Relaxed structures: P63/m Si3N4(10-10) on R-3m Bi2Te2Se(0001)

3 cells of Si3N4(10-10) on 4 of Bi2Te2Se(0001), with [1-210] along [10-10]; the film is strained by −1.1% and −1.8% in the plane and +1.1% along its normal. The learned potential PET-MAD placed the film on the substrate, for up to three pairs of terminations. DFT then relaxed up to 6 Å on each side of the interface, with the rest of the substrate held and the rest of the film rigid, and the same atoms of each slab alone.

The strained slab of P63/m Si3N4(10-10) alone (72 N and 54 Si atoms), relaxed in r2SCAN+rVV10:
126
Lattice="0 7.4588 0 -8.6126 0 0 0 0 32" pbc="T T F"
N -5.756 4.708 7.03
N -2.87 4.718 7.035
N -0.03 4.718 7.035
N -5.756 1.886 7.132
N -8.588 1.955 7.133
N -2.925 1.955 7.133
Si -1.45 5.529 7.177
Si -7.19 5.343 7.619
Si -4.322 5.343 7.619
N -1.45 7.086 7.644
N -7.196 6.989 7.791
N -4.316 6.989 7.791
Si -5.756 0.507 7.982
Si -8.606 0.561 7.955
Si -2.907 0.561 7.955
Si -5.756 3.225 8.003
Si -2.829 3.252 8.07
Si -0.071 3.252 8.069
N -7.201 3.839 8.997
N -4.312 3.839 8.997
N -1.45 3.6 9.111
N -5.756 0.902 9.691
N -2.881 0.869 9.681
N -0.018 0.869 9.681
Si -7.196 0.959 10.597
Si -4.316 0.959 10.597
Si -1.45 0.964 10.598
Si -7.196 3.939 10.812
Si -4.316 3.939 10.812
Si -1.45 3.902 10.826
N -5.756 4.778 11.256
N -2.882 4.771 11.268
N -0.018 4.771 11.268
N -7.195 2.382 11.562
N -4.317 2.382 11.562
N -1.45 2.363 11.594
N -7.191 7.094 11.68
N -4.321 7.094 11.68
N -1.45 7.094 11.681
Si -5.756 6.284 12.121
Si -2.885 6.284 12.121
Si -0.014 6.284 12.121
Si -7.192 2.107 13.289
Si -4.321 2.107 13.289
Si -1.45 2.107 13.289
N -5.756 1.312 13.801
N -2.885 1.312 13.801
N -0.015 1.312 13.801
N -5.756 6.061 13.832
N -2.885 6.061 13.832
N -0.015 6.061 13.832
N -7.192 3.662 14.03
N -4.321 3.662 14.03
N -1.45 3.662 14.03
Si -5.756 4.48 14.502
Si -2.885 4.48 14.502
Si -0.014 4.48 14.502
Si -5.756 7.425 14.877
Si -2.885 7.425 14.877
Si -0.015 7.425 14.877
N -7.192 0.009 15.837
N -4.321 0.009 15.837
N -1.45 0.009 15.837
N -5.756 4.653 16.227
N -2.885 4.653 16.227
N -0.014 4.653 16.227
Si -7.191 4.695 17.187
Si -4.32 4.695 17.187
Si -1.45 4.695 17.187
Si -7.191 0.182 17.562
Si -4.321 0.182 17.562
Si -1.45 0.182 17.562
N -5.756 1 18.035
N -2.885 1 18.035
N -0.014 1 18.035
N -7.192 6.06 18.233
N -4.321 6.06 18.233
N -1.45 6.06 18.233
N -7.191 3.35 18.262
N -4.32 3.35 18.262
N -1.45 3.35 18.262
Si -5.756 2.555 18.776
Si -2.885 2.555 18.776
Si -0.014 2.555 18.776
Si -7.192 5.836 19.944
Si -4.321 5.836 19.944
Si -1.45 5.836 19.944
N -5.757 5.041 20.435
N -2.886 5.041 20.435
N -0.015 5.041 20.435
N -5.756 2.319 20.495
N -2.885 2.319 20.495
N -0.015 2.319 20.495
N -7.193 7.377 20.715
N -4.322 7.377 20.715
N -1.451 7.377 20.715
Si -5.757 0.739 21.175
Si -2.886 0.739 21.175
Si -0.016 0.739 21.175
Si -5.757 3.707 21.509
Si -2.886 3.707 21.509
Si -0.015 3.707 21.509
N -7.192 3.782 22.457
N -4.321 3.782 22.457
N -1.45 3.782 22.457
N -5.756 0.868 22.918
N -2.885 0.868 22.918
N -0.014 0.868 22.918
Si -7.191 1.181 23.881
Si -4.321 1.181 23.881
Si -1.45 1.181 23.881
Si -7.192 3.836 24.205
Si -4.321 3.836 24.205
Si -1.45 3.836 24.205
N -5.757 4.766 24.61
N -2.886 4.766 24.61
N -0.015 4.766 24.61
Si -5.758 6.365 24.83
Si -2.887 6.365 24.83
Si -0.016 6.365 24.83
N -7.188 2.399 24.945
N -4.317 2.399 24.945
N -1.446 2.399 24.945
N -7.193 7.161 24.932
N -4.322 7.161 24.932
N -1.451 7.161 24.932
